Relaxed structures: KTlTeSe4

In KTlTeSe4, every K atom was replaced by Na, Rb or Cs. Each began in the structure of KTlTeSe4, and the atoms and the lattice relaxed within its symmetry.

KTlTeSe4 (Cm), relaxed in LDA (CP2K):
{"group": "Cm", "cell": {"a": 10.306, "b": 8.267, "c": 5.122, "beta": 118.03}, "sites": [["K", "2a", 0.0021, 0, 0.9929], ["Se", "4b", 0.2363, 0.2504, 0.9237], ["Se", "4b", 0.4281, 0.242, 0.4343], ["Te", "2a", 0.3267, 0, 0.678], ["Tl", "2a", 0.1433, 0.5, 0.3287]]}

NaTlTeSe4 (Cm), relaxed in PBEsol (our DFT code):
{"group": "Cm", "cell": {"a": 10.194, "b": 8.183, "c": 5.14, "beta": 117.64}, "sites": [["Na", "2a", 0.0049, 0, 0.9755], ["Se", "4b", 0.2361, 0.2519, 0.93], ["Se", "4b", 0.4269, 0.2452, 0.4375], ["Te", "2a", 0.3252, 0, 0.6753], ["Tl", "2a", 0.1448, 0.5, 0.3299]]}

NaTlTeSe4 (Cm), relaxed in LDA (CP2K):
{"group": "Cm", "cell": {"a": 10.082, "b": 8.088, "c": 5.131, "beta": 118.18}, "sites": [["Na", "2a", 0.0033, 0, 0.9754], ["Se", "4b", 0.2349, 0.2557, 0.9256], ["Se", "4b", 0.4295, 0.2481, 0.4421], ["Te", "2a", 0.3246, 0, 0.6741], ["Tl", "2a", 0.1441, 0.5, 0.3309]]}

RbTlTeSe4 (Cm), relaxed in PBEsol (our DFT code):
{"group": "Cm", "cell": {"a": 10.609, "b": 8.574, "c": 5.131, "beta": 117.43}, "sites": [["Rb", "2a", 0.4996, 0.5, 0.9966], ["Se", "4b", 0.2401, 0.2417, 0.9299], ["Se", "4b", 0.4254, 0.231, 0.4286], ["Te", "2a", 0.3288, 0, 0.6812], ["Tl", "2a", 0.1413, 0.5, 0.321]]}

RbTlTeSe4 (Cm), relaxed in LDA (CP2K):
{"group": "Cm", "cell": {"a": 10.476, "b": 8.431, "c": 5.121, "beta": 118.05}, "sites": [["Rb", "2a", 0.0013, 0, 0.9964], ["Se", "4b", 0.2377, 0.246, 0.9239], ["Se", "4b", 0.4273, 0.2358, 0.4316], ["Te", "2a", 0.3283, 0, 0.6808], ["Tl", "2a", 0.1412, 0.5, 0.3273]]}

CsTlTeSe4 (Cm), relaxed in PBEsol (our DFT code):
{"group": "Cm", "cell": {"a": 10.906, "b": 8.884, "c": 5.112, "beta": 117.86}, "sites": [["Cs", "2a", 0.4949, 0.5, 0.9957], ["Se", "4b", 0.2433, 0.2312, 0.9273], ["Se", "4b", 0.4272, 0.2231, 0.4264], ["Te", "2a", 0.3324, 0, 0.6832], ["Tl", "2a", 0.1325, 0.5, 0.3292]]}

CsTlTeSe4 (Cm), relaxed in LDA (CP2K):
{"group": "Cm", "cell": {"a": 10.758, "b": 8.753, "c": 5.098, "beta": 118.26}, "sites": [["Cs", "2a", 0.0037, 0, 0.0032], ["Se", "4b", 0.0711, 0.274, 0.572], ["Se", "4b", 0.2592, 0.2641, 0.4419], ["Te", "2a", 0.1683, 0.5, 0.0206], ["Tl", "2a", 0.3665, 0, 0.0624]]}

RbTlTeSe4 (Cm), held on the lattice of KTlTeSe4, relaxed in r2SCAN (our DFT code):
{"group": "Cm", "cell": {"a": 10.673, "b": 8.528, "c": 5.204, "beta": 115.48}, "sites": [["Rb", "2a", 0.0016, 0, 0.9964], ["Se", "4b", 0.2437, 0.243, 0.9426], ["Se", "4b", 0.42, 0.2334, 0.4166], ["Te", "2a", 0.3287, 0, 0.6797], ["Tl", "2a", 0.143, 0.5, 0.3211]]}

RbTlTeSe4 (Cm), held on the lattice of KTlTeSe4, relaxed in PBEsol (our DFT code):
{"group": "Cm", "cell": {"a": 10.438, "b": 8.406, "c": 5.139, "beta": 117.46}, "sites": [["Rb", "2a", 0.0016, 0, 0.9999], ["Se", "4b", 0.238, 0.2456, 0.9274], ["Se", "4b", 0.4253, 0.2351, 0.4284], ["Te", "2a", 0.3282, 0, 0.681], ["Tl", "2a", 0.1444, 0.5, 0.323]]}

RbTlTeSe4 (Cm), held on the lattice of KTlTeSe4, relaxed in LDA (CP2K):
{"group": "Cm", "cell": {"a": 10.308, "b": 8.267, "c": 5.122, "beta": 118.03}, "sites": [["Rb", "2a", 0.0034, 0, 0.9997], ["Se", "4b", 0.2356, 0.25, 0.9219], ["Se", "4b", 0.4274, 0.2396, 0.432], ["Te", "2a", 0.3277, 0, 0.681], ["Tl", "2a", 0.1436, 0.5, 0.3272]]}
